Relaxed surfaces of Ni2Co3O8 (C2/m)

Miller indices refer to the conventional cell with roughly a = 9.5 Å, b = 5.7 Å, c = 4.8 Å, beta = 98.4°. A slab's termination, or an adsorbate's site, needn't be the most stable one. Unless it was free, the lattice is the bulk crystal's, which may come from another functional.

A (100) slab (18 Co, 12 Ni and 48 O atoms), relaxed in r2SCAN:
78
Lattice="5.5647 0 0 0 9.5637 0 0 0 26.8941" pbc="T T F"
Ni 0 0.599 7.412
Ni 0 5.381 7.412
O 0 2.315 7.918
O 1.488 4.495 7.93
O 4.077 4.495 7.93
O 0 7.097 7.918
O 1.488 9.277 7.93
O 4.077 9.277 7.93
O 2.782 2.208 8.017
O 2.782 6.989 8.017
Co 2.782 0.563 8.882
Co 2.782 5.344 8.882
Co 1.385 2.994 8.983
Co 4.18 2.994 8.983
Co 1.385 7.776 8.983
Co 4.18 7.776 8.983
O 0 3.695 9.919
O 2.782 3.814 9.935
O 0 8.477 9.919
O 2.782 8.596 9.935
O 1.509 1.419 10.027
O 4.056 1.419 10.027
O 1.509 6.201 10.027
O 4.056 6.201 10.027
Ni 0 0.526 10.882
Ni 0 5.308 10.882
Ni 2.782 1.102 11.498
Ni 2.782 5.884 11.498
O 1.28 0.222 12.346
O 4.285 0.222 12.346
O 1.28 5.004 12.346
O 4.285 5.004 12.346
O 0 2.659 12.506
O 2.782 2.695 12.53
O 0 7.441 12.506
O 2.782 7.477 12.53
Co 0 1.073 13.447
Co 1.409 3.464 13.447
Co 4.156 3.464 13.447
Co 0 5.855 13.447
Co 1.409 8.246 13.447
Co 4.156 8.246 13.447
O 2.782 4.234 14.364
O 0 4.27 14.388
O 2.782 9.016 14.364
O 0 9.052 14.388
O 1.28 1.925 14.548
O 4.285 1.925 14.548
O 1.28 6.707 14.548
O 4.285 6.707 14.548
Ni 2.782 1.045 15.396
Ni 2.782 5.827 15.396
Ni 0 1.621 16.012
Ni 0 6.403 16.012
O 1.509 0.728 16.867
O 4.056 0.728 16.867
O 1.509 5.51 16.867
O 4.056 5.51 16.867
O 2.782 3.115 16.959
O 0 3.234 16.976
O 2.782 7.897 16.959
O 0 8.016 16.976
Co 1.385 3.935 17.912
Co 4.18 3.935 17.912
Co 1.385 8.717 17.912
Co 4.18 8.717 17.912
Co 2.782 1.584 18.012
Co 2.782 6.366 18.012
O 2.782 4.721 18.877
O 2.782 9.503 18.877
O 1.488 2.434 18.964
O 4.077 2.434 18.964
O 0 4.614 18.976
O 1.488 7.216 18.964
O 4.077 7.216 18.964
O 0 9.396 18.976
Ni 0 1.548 19.482
Ni 0 6.33 19.482

A (100) slab with Co4O8 beyond the crystal's formula (28 Co, 16 Ni and 72 O atoms), relaxed in r2SCAN:
116
Lattice="5.5647 0 0 0 19.1275 0 0 0 29.3562" pbc="T T F"
O 5.337 18.953 8.845
O 5.329 16.652 8.909
Co 1.142 17.807 9.034
Co 4.001 17.81 8.982
O 2.56 16.592 9.067
O 2.596 19.003 9.205
Ni 2.746 1.037 10.702
Ni 2.812 15.613 10.697
Ni 2.785 10.744 10.843
Ni 2.779 5.91 10.861
O 2.784 7.636 11.332
O 1.301 9.829 11.343
O 4.269 9.829 11.343
O 2.79 12.471 11.339
O 1.299 4.985 11.356
O 4.259 4.987 11.357
O 0.001 7.515 11.426
O 1.325 14.688 11.432
O 4.248 14.673 11.448
O 5.555 2.688 11.522
O 0.006 12.356 11.462
O 1.283 0.259 11.57
O 4.223 0.275 11.576
O 2.773 2.674 11.576
O 0.006 17.145 11.632
O 2.786 17.136 11.747
Co 5.563 5.853 12.278
Co 0.004 10.682 12.298
Co 1.402 8.32 12.391
Co 4.167 8.321 12.391
Co 1.417 13.141 12.415
Co 4.163 13.135 12.421
Co 0.008 15.473 12.408
Co 5.544 1.098 12.454
Co 1.392 3.488 12.473
Co 4.158 3.492 12.474
Co 4.162 17.877 12.646
Co 1.396 17.881 12.658
O 2.784 9.03 13.33
O 0.002 9.146 13.334
O 2.777 4.245 13.373
O 5.56 4.344 13.383
O 1.279 6.72 13.414
O 4.29 6.722 13.415
O 1.297 11.535 13.431
O 4.273 11.531 13.435
O 2.786 13.805 13.404
O 0.009 13.911 13.397
O 1.251 1.958 13.597
O 4.292 1.966 13.604
O 1.242 16.274 13.648
O 4.323 16.272 13.644
O 2.77 18.602 13.585
O 5.553 18.713 13.568
Ni 2.786 5.87 14.317
Ni 2.782 10.687 14.314
Ni 2.773 1.12 14.49
Ni 2.781 15.369 14.462
Ni 0.006 6.342 14.886
Ni 5.564 11.221 14.913
Ni 5.558 1.592 15.059
Ni 5.562 15.903 15.061
O 1.537 10.316 15.727
O 4.021 10.318 15.731
O 1.528 5.504 15.778
O 4.052 5.497 15.772
O 2.791 7.877 15.807
O 0.009 7.988 15.79
O 1.483 15.055 15.944
O 4.072 15.059 15.941
O 1.501 0.742 15.961
O 4.054 0.741 15.96
O 2.784 3.118 15.992
O 0.003 3.217 16.002
O 2.771 12.679 15.978
O 5.558 12.785 15.971
O 2.777 17.444 16.041
O 5.56 17.559 16.046
Co 1.383 8.709 16.718
Co 4.183 8.713 16.729
Co 1.387 3.975 16.902
Co 4.186 3.97 16.902
Co 2.8 6.365 16.921
Co 2.771 11.117 16.967
Co 1.362 13.448 16.96
Co 4.182 13.455 16.954
Co 1.378 18.269 16.984
Co 4.177 18.269 16.984
Co 2.781 1.609 17.097
Co 2.776 15.908 17.077
O 5.558 9.454 17.628
O 2.774 9.445 17.743
O 0.006 4.788 17.799
O 1.496 7.203 17.804
O 4.119 7.188 17.801
O 2.789 4.774 17.854
O 1.455 11.901 17.943
O 4.096 11.917 17.928
O 2.774 14.234 17.913
O 2.778 19.075 17.95
O 1.48 2.478 18.019
O 4.085 2.475 18.019
O 5.554 14.119 18.036
O 1.478 16.761 18.032
O 4.075 16.76 18.032
O 5.56 18.953 18.043
Ni 0.001 1.553 18.514
Ni 5.559 15.845 18.532
Ni 0.032 6.425 18.673
Ni 5.532 10.976 18.679
O 0.181 7.589 20.17
Co 1.635 8.784 20.342
O 0.216 9.999 20.309
Co 4.341 8.78 20.393
O 3.003 7.638 20.532
O 3.012 9.939 20.464

A (100) slab with Co2Ni2O6 beyond the crystal's formula (26 Co, 18 Ni and 70 O atoms, net moment 1.3 μB), relaxed in r2SCAN:
114
Lattice="5.5647 0 0 0 19.1275 0 0 0 27.5402" pbc="T T F"
Co 0 17.346 7.932
O 0 15.626 8.139
O 1.374 18.431 8.126
O 4.19 18.431 8.126
Ni 2.782 18.375 9.286
Ni 0 0.447 9.638
Ni 0 15.019 9.796
Ni 0 5.371 9.968
Ni 0 10.157 9.955
O 1.487 4.453 10.447
O 4.078 4.453 10.447
O 0 11.881 10.45
O 0 7.084 10.481
O 1.485 9.262 10.478
O 4.08 9.262 10.478
O 2.782 11.78 10.545
O 1.464 14.106 10.47
O 4.101 14.106 10.47
O 0 2.142 10.579
O 2.782 2.129 10.603
O 2.782 6.967 10.566
O 2.782 16.664 10.609
O 1.512 18.848 10.589
O 4.053 18.848 10.589
O 0 16.638 10.687
Co 2.782 5.301 11.396
Co 2.782 10.125 11.414
Co 2.782 14.924 11.404
Co 1.37 2.933 11.529
Co 4.195 2.933 11.529
Co 1.385 7.761 11.54
Co 4.18 7.761 11.54
Co 1.378 12.571 11.501
Co 4.186 12.571 11.501
Co 2.782 0.599 11.631
Co 1.381 17.33 11.707
Co 4.184 17.33 11.707
O 0 3.697 12.444
O 2.782 3.763 12.45
O 2.782 13.405 12.442
O 0 8.474 12.474
O 2.782 8.6 12.478
O 1.504 10.988 12.546
O 4.061 10.988 12.546
O 0 13.258 12.457
O 1.516 6.159 12.56
O 4.049 6.159 12.56
O 1.532 15.734 12.642
O 4.033 15.734 12.642
O 0 18.054 12.614
O 2.782 18.169 12.643
O 1.486 1.442 12.686
O 4.079 1.442 12.686
Ni 0 5.285 13.445
Ni 0 10.121 13.436
Ni 0 14.832 13.466
Ni 0 0.59 13.561
Ni 2.782 5.806 14.027
Ni 2.782 10.636 14.02
Ni 2.782 1.079 14.149
Ni 2.782 15.362 14.066
O 1.28 4.947 14.93
O 4.285 4.947 14.93
O 1.271 9.759 14.895
O 4.293 9.759 14.895
O 1.295 14.519 14.938
O 4.269 14.519 14.938
O 1.255 0.197 14.99
O 4.31 0.197 14.99
O 0 7.33 14.976
O 2.782 7.454 14.983
O 0 12.139 15.021
O 2.782 12.245 15.026
O 0 16.914 15.049
O 0 2.522 15.092
O 2.782 2.686 15.084
O 2.782 17.007 15.061
Co 1.398 8.165 15.918
Co 4.166 8.165 15.918
Co 1.404 3.384 16.019
Co 4.161 3.384 16.019
Co 1.41 12.947 15.98
Co 4.155 12.947 15.98
Co 0 15.348 16.037
Co 1.403 17.75 15.965
Co 4.161 17.75 15.965
Co 0 5.816 16.053
Co 0 10.6 16.055
Co 0 1.041 16.187
O 0 8.944 16.892
O 0 13.735 16.921
O 2.782 18.474 16.945
O 0 4.191 16.958
O 1.294 6.678 16.989
O 4.271 6.678 16.989
O 2.782 8.839 16.985
O 1.294 11.436 17.019
O 4.271 11.436 17.019
O 0 18.448 17.04
O 1.319 1.9 17.095
O 4.246 1.9 17.095
O 2.782 4.089 17.058
O 2.782 13.632 17.064
O 1.257 16.24 17.13
O 4.307 16.24 17.13
Ni 2.782 5.814 17.538
Ni 2.782 10.544 17.525
Ni 2.782 15.316 17.734
Ni 2.782 1.007 17.785
Ni 0 16.877 18.417
O 2.782 0.423 19.469
O 1.313 17.05 19.635
O 4.252 17.05 19.635
Co 2.782 17.892 19.765

A (100) slab with Co3O8 beyond the crystal's formula (18 Co, 10 Ni and 48 O atoms), relaxed in r2SCAN:
76
Lattice="5.5647 0 0 0 9.5637 0 0 0 26.8941" pbc="T T F"
Ni 0 0.58 7.384
O 1.494 9.277 7.917
O 4.071 9.277 7.917
O 2.782 2.185 8.001
O 0 2.268 8.024
O 1.518 4.466 7.972
O 4.046 4.466 7.972
O 2.782 6.942 8.027
O 0 7.081 8.009
Co 2.782 0.536 8.872
Co 2.782 5.303 8.886
Co 1.397 3.002 8.962
Co 4.168 3.002 8.962
Co 1.36 7.721 8.967
Co 4.205 7.721 8.967
O 0 3.731 9.899
O 2.782 3.768 9.949
O 0 8.465 9.922
O 2.782 8.555 9.904
O 1.52 1.392 10.038
O 4.045 1.392 10.038
O 1.5 6.191 10.042
O 4.065 6.191 10.042
Ni 0 0.494 10.878
Ni 0 5.312 10.883
Ni 2.782 1.078 11.493
Ni 2.782 5.912 11.515
O 1.274 5.005 12.341
O 4.291 5.005 12.341
O 1.286 0.217 12.359
O 4.279 0.217 12.359
O 0 2.65 12.492
O 2.782 2.69 12.519
O 0 7.449 12.525
O 2.782 7.479 12.557
Co 1.408 3.456 13.433
Co 4.156 3.456 13.433
Co 0 1.072 13.452
Co 0 5.854 13.452
Co 1.408 8.252 13.47
Co 4.156 8.252 13.47
O 2.782 4.23 14.346
O 0 4.259 14.379
O 2.782 9.019 14.385
O 0 9.059 14.411
O 1.285 1.928 14.544
O 4.279 1.928 14.544
O 1.274 6.703 14.562
O 4.291 6.703 14.562
Ni 2.782 1.067 15.41
Ni 2.782 5.797 15.388
Ni 0 1.651 16.025
Ni 0 6.397 16.021
O 1.52 0.753 16.866
O 4.045 0.753 16.866
O 1.5 5.517 16.862
O 4.065 5.517 16.862
O 0 3.243 16.982
O 2.782 3.153 17
O 2.782 7.941 16.955
O 0 7.978 17.004
Co 1.36 3.988 17.937
Co 4.205 3.988 17.937
Co 1.397 8.707 17.941
Co 4.168 8.707 17.941
Co 2.782 1.609 18.032
Co 2.782 6.406 18.018
O 0 4.627 18.895
O 2.782 4.766 18.876
O 1.518 7.242 18.932
O 4.046 7.242 18.932
O 0 9.44 18.88
O 2.782 9.524 18.903
O 1.494 2.431 18.986
O 4.07 2.431 18.986
Ni 0 1.565 19.52

A (100) slab with Co4O8 beyond the crystal's formula (28 Co, 16 Ni and 72 O atoms), relaxed in r2SCAN:
116
Lattice="5.5647 0 0 0 19.1275 0 0 0 29.4367" pbc="T T F"
O 0 16.662 8.94
O 0 18.958 8.858
Co 1.354 17.817 9.03
Co 4.211 17.817 9.03
O 2.782 16.598 9.083
O 2.782 19.007 9.238
Ni 2.782 1.04 10.742
Ni 2.782 15.61 10.736
Ni 2.782 5.908 10.9
Ni 2.782 10.74 10.881
O 1.302 4.985 11.395
O 4.263 4.985 11.395
O 2.782 7.634 11.372
O 1.298 9.827 11.383
O 4.266 9.827 11.383
O 2.782 12.466 11.377
O 0 7.513 11.465
O 0 12.352 11.5
O 1.322 14.676 11.476
O 4.243 14.676 11.476
O 1.31 0.263 11.604
O 4.254 0.263 11.604
O 0 2.688 11.559
O 2.782 2.672 11.617
O 0 17.141 11.67
O 2.782 17.132 11.783
Co 0 5.852 12.318
Co 0 10.679 12.337
Co 1.4 8.318 12.431
Co 4.165 8.318 12.431
Co 0 15.47 12.445
Co 0 1.095 12.488
Co 1.399 3.489 12.512
Co 4.166 3.489 12.512
Co 1.41 13.135 12.456
Co 4.155 13.135 12.456
Co 1.4 17.876 12.687
Co 4.165 17.876 12.687
O 2.782 4.243 13.412
O 0 4.343 13.423
O 2.782 9.028 13.369
O 0 9.143 13.374
O 2.782 13.801 13.442
O 0 13.908 13.434
O 1.277 6.719 13.454
O 4.288 6.719 13.454
O 1.294 11.53 13.472
O 4.271 11.53 13.472
O 1.261 1.959 13.636
O 4.303 1.959 13.636
O 2.782 18.6 13.618
O 0 18.712 13.602
O 1.242 16.27 13.682
O 4.322 16.27 13.682
Ni 2.782 5.869 14.357
Ni 2.782 10.683 14.353
Ni 2.782 1.116 14.525
Ni 2.782 15.366 14.498
Ni 0 6.339 14.925
Ni 0 11.217 14.952
Ni 0 1.587 15.093
Ni 0 15.9 15.097
O 1.521 5.497 15.814
O 4.044 5.497 15.814
O 2.782 7.872 15.848
O 0 7.984 15.832
O 1.54 10.313 15.769
O 4.025 10.313 15.769
O 1.506 0.737 15.996
O 4.059 0.737 15.996
O 2.782 3.113 16.027
O 0 3.212 16.038
O 2.782 12.675 16.017
O 0 12.781 16.009
O 1.488 15.053 15.979
O 4.076 15.053 15.979
O 2.782 17.44 16.076
O 0 17.556 16.081
Co 1.383 8.707 16.764
Co 4.182 8.707 16.764
Co 1.384 3.966 16.938
Co 4.181 3.966 16.938
Co 2.782 6.36 16.962
Co 2.782 11.113 17.005
Co 1.373 13.448 16.995
Co 4.192 13.448 16.995
Co 1.383 18.265 17.019
Co 4.182 18.265 17.019
Co 2.782 1.604 17.132
Co 2.782 15.904 17.113
O 0 9.45 17.669
O 0 4.783 17.833
O 1.472 7.192 17.846
O 4.093 7.192 17.846
O 2.782 9.442 17.78
O 2.782 4.767 17.891
O 1.46 11.907 17.974
O 4.104 11.907 17.974
O 2.782 14.231 17.951
O 2.782 19.07 17.985
O 1.48 2.471 18.055
O 4.084 2.471 18.055
O 0 14.117 18.073
O 1.484 16.756 18.067
O 4.081 16.756 18.067
O 0 18.949 18.078
Ni 0 1.548 18.55
Ni 0 15.843 18.569
Ni 0 6.416 18.708
Ni 0 10.973 18.715
O 0 7.576 20.212
Co 1.429 8.766 20.421
Co 4.136 8.766 20.421
O 0 9.985 20.367
O 2.782 9.921 20.511
O 2.782 7.625 20.593

A (100) slab with Co3O6 beyond the crystal's formula (18 Co, 10 Ni and 46 O atoms, net moment 2 μB), relaxed in r2SCAN:
74
Lattice="5.5647 0 0 0 9.5637 0 0 0 26.8941" pbc="T T F"
Ni 5.536 0.656 7.379
O 5.549 2.385 7.933
O 1.698 4.486 7.858
O 1.464 9.336 7.925
O 4.062 9.321 7.937
O 2.828 2.221 8.02
O 2.756 7.006 8.006
O 5.538 7.127 8.018
Co 2.771 0.574 8.884
Co 1.425 3.067 8.934
Co 2.714 5.429 8.858
Co 4.215 2.979 9.028
Co 1.33 7.796 8.964
Co 4.19 7.774 8.977
O 0.026 3.809 9.836
O 2.845 3.869 9.874
O 5.551 8.505 9.926
O 2.754 8.594 9.922
O 1.511 1.449 10.033
O 1.5 6.224 10.03
O 4.065 6.219 10.01
O 4.038 1.368 10.092
Ni 0.004 0.508 10.903
Ni 0.002 5.356 10.884
Ni 2.77 1.067 11.507
Ni 2.79 5.914 11.515
O 1.276 5.01 12.338
O 4.293 5.01 12.337
O 1.284 0.216 12.37
O 4.273 0.21 12.375
O 2.779 2.693 12.518
O 5.562 2.652 12.49
O 0 7.446 12.522
O 2.782 7.48 12.562
Co 1.405 3.459 13.434
Co 4.156 3.462 13.434
Co 5.563 1.074 13.453
Co 5.564 5.854 13.455
Co 1.407 8.247 13.477
Co 4.155 8.248 13.478
O 2.781 4.233 14.346
O 5.563 4.262 14.384
O 2.782 9.009 14.398
O 5.564 9.059 14.421
O 1.283 1.925 14.543
O 4.281 1.93 14.542
O 1.27 6.704 14.567
O 4.289 6.701 14.568
Ni 2.793 1.057 15.4
Ni 2.772 5.811 15.39
Ni 5.553 1.593 16.002
Ni 5.562 6.372 16.03
O 1.521 0.715 16.845
O 4.056 0.69 16.883
O 1.496 5.491 16.884
O 4.059 5.487 16.864
O 2.798 3.097 16.968
O 0.009 3.187 16.967
O 2.731 7.831 17.002
O 5.544 7.926 17.067
Co 1.365 3.925 17.91
Co 4.224 3.909 17.92
Co 1.362 8.755 17.867
Co 2.795 1.567 18.028
Co 2.848 6.284 18.038
Co 4.144 8.643 17.973
O 0.017 4.584 18.861
O 2.799 4.697 18.88
O 2.74 9.477 18.884
O 1.485 2.382 18.959
O 4.091 2.383 18.976
O 3.854 7.219 19.041
O 0.015 9.315 18.985
Ni 0.008 1.476 19.509
